Relaxed structures from a DFT study of an N vacancy near the interface of Al2O3 on GaN(0001)

They can include metastable forms and reference structures, such as a clean host or a free molecule. Learned potentials proposed many of the starting structures, and made any amorphous part.

A periodic cell (Al104Ga150H8N149O158, net moment 1 μB), relaxed in HSE06:
569
Lattice="11.037 11.47 0 -11.92 11.47 0 -0.3313 -0.3754 23.6772" pbc="T T T"
N -3.611 5.504 0.047
N 0.801 10.082 0.047
N -4.048 16.966 0.035
N 0.356 21.563 0.042
N 2.527 4.018 0.092
N -0.508 4.798 0.143
N 4.768 6.262 0.145
N 6.973 8.56 0.144
N -3.174 13.926 0.117
N 8.311 13.937 0.12
N 2.088 15.476 0.079
N -0.959 16.252 0.124
N 0.344 1.697 0.205
N 1.701 7.07 0.25
N -4.51 8.558 0.158
N -7.572 9.371 0.191
N 3.92 9.385 0.164
N -5.377 11.645 0.241
N 6.109 11.656 0.23
N -0.1 13.152 0.203
N 4.309 17.741 0.174
N -1.418 7.836 0.305
N -2.316 10.89 0.288
N 9.163 10.895 0.28
N 1.246 18.535 0.258
N -1.868 19.303 0.289
Ga -8.931 10.635 0.748
Ga 2.553 10.63 0.737
Ga -6.757 12.958 0.678
Ga 4.723 12.959 0.674
Ga -9.756 13.678 0.717
Ga 1.721 13.666 0.704
Ga -4.56 15.21 0.672
Ga 6.919 15.214 0.677
Ga -7.602 15.945 0.747
Ga -0.993 3.02 0.781
Ga 1.239 5.266 0.828
Ga -1.897 6.008 0.811
Ga -4.92 6.754 0.776
Ga 3.51 7.585 0.77
Ga -5.807 9.831 0.831
Ga 5.682 9.839 0.813
Ga -0.504 11.33 0.81
Ga -1.439 14.476 0.774
Ga 3.872 15.944 0.753
Ga 0.788 16.714 0.802
Ga -2.335 17.473 0.799
Ga -5.351 18.224 0.758
Ga 3.042 19.049 0.822
Ga -0.095 19.831 0.835
Ga -0.948 22.815 0.801
Ga 0.363 8.35 0.854
Ga -2.786 9.085 0.89
Ga 8.694 9.088 0.879
Ga -3.614 12.2 0.856
Ga 7.869 12.21 0.852
N 2.115 2.228 2.69
N -0.967 2.99 2.73
N 4.309 4.497 2.711
N -4.949 6.791 2.735
N 3.514 7.59 2.688
N 5.672 9.872 2.748
N -8.936 10.636 2.713
N 2.542 10.623 2.703
N 10.96 11.387 2.743
N -6.733 12.918 2.668
N 4.745 12.916 2.664
N 1.672 13.672 2.675
N -1.412 14.437 2.726
N -4.52 15.2 2.675
N 6.955 15.203 2.678
N 3.865 15.964 2.715
N 0.79 16.735 2.744
N -2.296 17.485 2.75
N -5.364 18.261 2.717
N 1.244 5.313 2.783
N -1.868 6.018 2.758
N 0.387 8.305 2.801
N -2.746 9.087 2.812
N 8.735 9.098 2.802
N -5.827 9.858 2.767
N -0.514 11.359 2.754
N -3.627 12.16 2.783
N 7.858 12.174 2.778
N 2.996 19.041 2.759
N -0.083 19.808 2.769
Ga 4.79 6.278 3.331
Ga 3.894 9.376 3.345
Ga -8.489 12.422 3.349
Ga 2.992 12.405 3.341
Ga -6.279 14.693 3.332
Ga 5.198 14.689 3.333
Ga 0.357 1.71 3.366
Ga 2.547 4.008 3.383
Ga -0.528 4.769 3.397
Ga -3.64 5.502 3.364
Ga 1.792 7.088 3.449
Ga -1.408 7.798 3.396
Ga -4.519 8.57 3.408
Ga 6.968 8.574 3.393
Ga -7.61 9.366 3.375
Ga 0.808 10.091 3.421
Ga -2.295 10.88 3.404
Ga 9.186 10.891 3.398
Ga -5.411 11.659 3.37
Ga 6.077 11.667 3.364
Ga -0.083 13.157 3.363
Ga -3.191 13.954 3.371
Ga 8.292 13.966 3.374
Ga 2.108 15.446 3.362
Ga -0.972 16.216 3.387
Ga -4.068 16.969 3.355
Ga 4.319 17.748 3.36
Ga 1.232 18.517 3.394
Ga -1.856 19.275 3.387
Ga 0.357 21.59 3.404
N 0.343 1.701 5.324
N 2.492 4.063 5.345
N -0.57 4.743 5.344
N -3.651 5.511 5.316
N 4.767 6.288 5.286
N -1.443 7.793 5.341
N 6.971 8.588 5.336
N -7.621 9.366 5.326
N 3.874 9.368 5.297
N 9.186 10.883 5.346
N -5.408 11.656 5.32
N 6.075 11.652 5.313
N -8.51 12.435 5.309
N 2.971 12.392 5.301
N -0.094 13.132 5.322
N -3.185 13.938 5.327
N 8.29 13.938 5.33
N -6.291 14.703 5.293
N 5.19 14.689 5.294
N 2.092 15.446 5.321
N -0.977 16.208 5.341
N -4.071 16.986 5.307
N 4.306 17.761 5.313
N 1.218 18.511 5.342
N -1.856 19.274 5.337
N 0.34 21.58 5.347
N -4.522 8.588 5.351
N 0.785 10.015 5.367
N -2.296 10.873 5.351
Ga 3.38 7.556 5.815
Ga 4.297 4.513 5.923
Ga 6.531 6.799 5.941
Ga 5.638 9.866 5.949
Ga -6.74 12.926 5.95
Ga 4.735 12.909 5.944
Ga -4.521 15.209 5.947
Ga 3.865 15.967 5.926
Ga -0.088 -0.079 5.995
Ga 2.087 2.241 5.981
Ga -0.981 2.958 5.986
Ga 1.138 5.36 6.044
Ga -1.895 6.015 5.974
Ga -4.961 6.795 5.953
Ga 0.33 8.193 6.034
Ga -2.744 9.089 5.98
Ga 8.748 9.091 5.968
Ga -5.852 9.874 5.96
Ga -8.941 10.646 5.975
Ga 2.536 10.609 5.969
Ga -0.524 11.344 5.997
Ga -3.634 12.149 5.963
Ga 7.843 12.149 5.961
Ga 1.658 13.661 5.974
Ga -1.411 14.418 5.977
Ga 6.952 15.202 5.954
Ga 0.78 16.727 5.987
Ga -2.309 17.488 5.962
Ga 2.984 19.042 5.952
Ga -0.098 19.793 5.986
N 3.38 7.559 7.812
N 2.088 2.202 7.939
N -0.973 2.948 7.947
N -4.076 3.735 7.904
N 4.302 4.509 7.866
N -1.887 6.016 7.926
N -4.949 6.813 7.898
N 6.528 6.814 7.883
N -8.06 7.575 7.902
N -2.724 9.087 7.929
N -5.855 9.883 7.907
N 5.62 9.873 7.895
N -8.952 10.633 7.923
N 2.522 10.625 7.917
N -3.632 12.138 7.915
N 7.841 12.134 7.913
N -6.752 12.923 7.896
N 4.724 12.916 7.891
N 1.649 13.666 7.935
N -1.406 14.418 7.937
N -4.513 15.21 7.896
N 3.863 15.98 7.87
N -2.32 17.489 7.912
N -0.1 19.783 7.939
N -3.161 20.559 7.918
N -0.08 -0.094 7.95
N 1.197 5.245 8.012
N 0.328 8.311 7.981
N -0.522 11.368 7.951
N 0.769 16.728 7.958
Ga -2.754 2.447 8.541
Ga -6.721 6.298 8.49
Ga 4.743 6.307 8.453
Ga -4.512 8.616 8.517
Ga 6.971 8.614 8.504
Ga 3.845 9.344 8.504
Ga -7.623 9.366 8.538
Ga 6.058 11.665 8.547
Ga -3.189 13.923 8.534
Ga -6.292 14.708 8.499
Ga 5.182 14.7 8.502
Ga 2.122 15.445 8.541
Ga -4.088 16.999 8.549
Ga 0.341 1.67 8.634
Ga 2.565 3.974 8.552
Ga -0.599 4.74 8.6
Ga -3.652 5.524 8.562
Ga 1.661 7.049 8.583
Ga -1.435 7.781 8.601
Ga -10.694 10.084 8.612
Ga 0.783 10.083 8.618
Ga -2.291 10.876 8.579
Ga 9.188 10.877 8.574
Ga -5.415 11.674 8.553
Ga -8.504 12.404 8.582
Ga 2.974 12.395 8.579
Ga -0.099 13.135 8.626
Ga -1.022 16.216 8.574
Ga 1.229 18.525 8.573
Ga -1.86 19.256 8.579
N -6.705 6.319 10.413
N 4.769 6.326 10.384
N -4.498 8.668 10.449
N 6.983 8.668 10.435
N -6.294 14.729 10.425
N 5.181 14.724 10.428
N -2.748 2.452 10.478
N 2.596 3.975 10.512
N -3.676 5.532 10.524
N -7.633 9.377 10.479
N 3.842 9.365 10.453
N -2.267 10.886 10.526
N 9.212 10.885 10.522
N -5.439 11.721 10.501
N 6.035 11.715 10.494
N -8.528 12.398 10.539
N 2.95 12.393 10.535
N -3.185 13.929 10.47
N 2.151 15.445 10.502
N -1.051 16.215 10.549
N -4.114 17.006 10.511
N -1.856 19.223 10.533
N 0.339 1.636 10.631
N -0.618 4.741 10.57
N 1.692 7.028 10.565
N -1.421 7.75 10.551
N -10.681 10.018 10.576
N 0.797 10.018 10.582
N -0.103 13.105 10.623
N 1.251 18.498 10.557
Ga -4.097 3.716 11.05
Ga 1.215 5.213 11.004
Ga 5.618 9.917 11.043
Ga -4.535 15.192 11.045
Ga 0.775 16.686 11.001
Ga 4.372 4.563 11.062
Ga -4.976 6.872 11.071
Ga 6.501 6.874 11.052
Ga -7.994 7.588 11.082
Ga 3.483 7.585 11.08
Ga -2.714 9.111 11.096
Ga 8.767 9.108 11.084
Ga -5.855 9.926 11.06
Ga -1.451 14.4 11.138
Ga 3.927 16.025 11.072
Ga 2.118 2.215 11.209
Ga -1.015 2.924 11.15
Ga -8.945 10.616 11.207
Ga 2.536 10.609 11.201
Ga -3.645 12.147 11.164
Ga 7.828 12.137 11.165
Ga -6.778 12.996 11.162
Ga 4.698 12.99 11.162
Ga 1.675 13.682 11.199
Ga -0.108 19.706 11.248
Ga -1.958 6.019 11.282
Ga 0.331 8.235 11.253
Ga -11.994 11.268 11.294
Ga -0.515 11.27 11.296
Ga -2.394 17.492 11.265
H -3.602 12.116 12.704
H 7.86 12.095 12.705
O 1.089 5.032 12.838
O -4.895 7.396 12.834
O 6.583 7.392 12.818
O 0.649 16.502 12.833
O -7.595 7.513 12.883
O 3.883 7.504 12.878
O -2.405 8.967 12.925
O -6.152 10.001 12.876
O 5.318 9.989 12.861
O -7.121 13.407 12.936
O 4.352 13.409 12.935
O -4.608 14.846 12.869
O 6.868 14.844 12.874
O -7.16 16.248 12.91
O 4.314 16.246 12.921
O -2.845 20.432 12.914
O 1.833 2.463 13.05
O 1.393 13.931 13.04
O -1.092 3.005 13.086
O -2.454 6.139 13.142
O -0.248 10.71 13.093
O -8.925 10.841 13.094
O 2.556 10.837 13.09
O -1.53 14.478 13.076
O -2.89 17.608 13.129
O -0.689 22.177 13.091
O 0.223 7.855 13.165
O -0.217 19.323 13.159
Al -3.338 7.679 13.665
Al -6.322 14.778 13.739
Al 5.155 14.775 13.744
Al -3.781 19.144 13.651
Al 0.502 3.592 13.791
Al -6.184 8.39 13.805
Al 5.295 8.38 13.795
Al 0.064 15.061 13.784
Al -2.765 2.908 13.89
Al 4.027 6.071 13.912
Al 0.832 6.379 13.94
Al -7.316 10.898 13.939
Al 4.165 10.888 13.933
Al -3.202 14.377 13.88
Al 3.589 17.55 13.913
Al 0.393 17.849 13.937
Al -0.909 9.208 14.068
Al -1.351 20.672 14.063
Al -10.352 11.136 14.306
Al 1.128 11.14 14.305
Al -9.088 13.875 14.535
Al 2.394 13.871 14.525
O -3.269 12.806 14.748
O 8.211 12.803 14.747
O -0.295 5.239 14.829
O 2.427 6.203 14.757
O 6.969 8.621 14.841
O -0.734 16.708 14.825
O 1.987 17.672 14.754
Al -2.146 5.744 14.92
O -4.511 8.625 14.853
Al -2.585 17.213 14.91
O 5.086 6.864 15.049
O -7.225 9.427 14.975
O 4.256 9.418 14.968
O -6.39 11.944 15.01
O 5.086 11.939 15.003
O -7.805 15.065 14.998
O 3.679 15.05 15.004
O -6.396 6.87 15.058
O -1.838 7.629 15.107
O -2.277 19.097 15.1
O 0.417 0.784 15.173
O -2.51 4.026 15.184
O 0.709 9.631 15.235
O 9.444 10.249 15.207
O -2.033 10.252 15.215
O -8.878 12.222 15.223
O 2.597 12.221 15.221
O -0.027 12.257 15.172
O 6.214 14.448 15.221
O -5.271 14.451 15.221
O -2.952 15.496 15.174
O 0.267 21.095 15.234
O 1.345 3.148 15.362
Al -1.777 11.978 15.365
Al 9.702 11.974 15.363
O 0.909 14.617 15.352
Al -4.899 12.646 15.585
Al 6.578 12.641 15.58
O -3.956 5.946 15.668
O -4.395 17.416 15.66
Al -3.511 9.641 15.937
Al 7.966 9.638 15.927
Al -4.978 7.329 16.123
Al 6.501 7.325 16.115
Al -4.018 4.223 16.293
Al -4.458 15.695 16.287
Al 2.42 6.49 16.507
O -4.22 11.095 16.548
O 7.258 11.092 16.541
Al -7.42 12.312 16.498
Al 4.056 12.311 16.494
Al 1.983 17.962 16.504
Al 0.622 1.971 16.635
Al -0.165 5.062 16.631
Al 0.182 13.447 16.632
Al -0.601 16.54 16.627
Al -7.408 9.161 16.663
Al 4.068 9.156 16.657
Al -7.57 15.43 16.728
Al 3.903 15.426 16.73
O -1.151 1.441 16.836
O -8.891 8.218 16.842
O 2.582 8.218 16.841
O -1.594 12.923 16.832
O 0.749 6.485 16.902
Al 0.975 9.103 16.889
O 0.308 17.972 16.89
Al 0.532 20.561 16.887
O -1.751 5.829 16.961
Al -1.862 7.612 17.024
O -2.19 17.298 16.956
Al -2.305 19.081 17.019
O -3.509 8.281 17.082
O 7.967 8.279 17.074
O -5.769 12.905 17.201
O 5.708 12.9 17.195
O 5.324 8.051 17.345
O -8.102 13.838 17.286
O 3.378 13.834 17.296
O 3.238 5.219 17.413
O -6.151 8.058 17.353
O -0.71 8.9 17.44
O -5.996 15.987 17.375
O 5.48 15.984 17.375
O 2.791 16.686 17.411
O -1.155 20.371 17.436
O -0.024 3.552 17.51
O -7.501 10.756 17.463
O 3.975 10.752 17.454
O -0.443 15.032 17.505
O -2.971 3.823 17.775
O -3.41 15.291 17.768
Al -1.909 2.464 18.022
Al -2.361 13.928 18.025
Al -4.771 11.831 18.069
Al 6.713 11.833 18.062
O -10.414 12.866 18.12
O 1.052 12.867 18.12
O -9.93 9.853 18.473
O 1.551 9.857 18.474
Al -2.415 5.36 18.7
O 8.058 12.655 18.745
Al -2.854 16.828 18.694
O -3.423 12.65 18.751
O -1.781 7.221 19.002
Al -8.626 13.795 18.971
Al 2.874 13.801 18.988
O -2.223 18.686 18.997
Al -6.409 7.687 19.069
Al 5.071 7.683 19.064
Al -1.205 9.308 19.121
Al -1.644 20.782 19.116
O 5.909 10.798 19.24
Al -10.388 11.45 19.207
Al 1.088 11.454 19.206
Al -6.027 16.108 19.205
Al 5.454 16.115 19.201
O 2.129 3.682 19.345
Al 4.09 10.659 19.35
O -5.571 10.797 19.25
O -0.632 11.024 19.318
O -1.073 22.497 19.315
Al 0.306 3.475 19.389
O -0.768 4.966 19.448
Al 2.928 5.322 19.373
O -6.828 6.018 19.419
O 4.649 6.016 19.427
O -7.736 8.819 19.428
O 3.745 8.818 19.424
O -2.794 10.121 19.371
O 8.686 10.124 19.364
Al -7.39 10.658 19.36
Al -0.128 14.938 19.378
O 1.699 15.151 19.355
O -1.209 16.43 19.446
Al 2.489 16.797 19.375
O -0.919 2.203 19.506
O 1.675 6.648 19.462
O -1.361 13.672 19.5
O 1.232 18.117 19.46
Al 1.938 8.452 19.65
O -8.531 12.077 19.601
O 2.947 12.078 19.595
O -3.939 5.207 19.712
Al -2.06 11.975 19.683
Al 9.418 11.978 19.68
O -7.118 14.745 19.675
O 4.375 14.751 19.682
O -4.378 16.672 19.704
Al 1.496 19.921 19.653
Al -0.197 6.669 19.816
Al -0.641 18.136 19.813
O -4.987 8.106 19.949
O 6.496 8.106 19.936
Al -4.366 9.695 19.877
Al 7.113 9.695 19.867
O 0.111 8.503 20.083
O -0.332 19.972 20.081
O -10.34 11.191 21.14
O 1.141 11.192 21.141
O 0.54 3.634 21.317
O 3.05 5.134 21.299
O -7.507 10.628 21.327
O 3.981 10.634 21.31
O 0.1 15.096 21.308
O 2.61 16.609 21.304
O -2.6 12.102 21.416
O 8.877 12.105 21.413
O -5.185 13.567 21.353
O 6.302 13.584 21.358
O -9.443 8.655 21.472
O 2.041 8.659 21.466
O 2.967 13.759 21.547
O -6.105 16.241 21.52
O 5.368 16.256 21.541
O -2.504 3.869 21.599
O -0.693 6.322 21.561
O -4.233 9.761 21.645
O 7.245 9.762 21.634
O -8.519 13.759 21.559
Al -6.68 14.414 21.559
Al 4.805 14.425 21.567
O -2.952 15.325 21.586
Al -4.309 16.599 21.648
O -1.14 17.785 21.555
Al -3.87 5.136 21.659
O -3.452 6.927 21.736
O 4.834 7.647 21.737
Al -8.76 11.931 21.683
Al 2.724 11.931 21.675
O -3.897 18.391 21.723
O -1.889 20.734 21.747
O -6.65 7.649 21.752
O -1.444 9.265 21.752
Al 0.48 9.595 21.771
Al 0.035 21.067 21.77
Al 2.237 3.65 21.877
Al -0.861 4.528 21.935
Al -4.845 8.073 21.897
Al 6.637 8.072 21.885
Al -3.573 13.606 21.908
Al 7.915 13.615 21.911
Al 1.798 15.117 21.864
Al -1.308 15.987 21.917
Al 4.489 5.896 21.961
Al -7.818 9.01 22.012
Al 3.671 9.015 21.988
Al 4.038 17.372 21.99
Al -2.708 10.479 22.146
Al 8.768 10.48 22.139
Al -2.289 18.995 22.141
Al -1.842 7.529 22.155
H -0.006 1.304 22.863
H 1.339 6.712 22.909
H -5.672 11.24 22.899
H 5.815 11.256 22.889
H -0.456 12.751 22.862
H 0.911 18.187 22.917
N -8.828 11.991 23.661
N 2.656 11.987 23.651
N -6.657 14.338 23.654
N 4.822 14.343 23.657
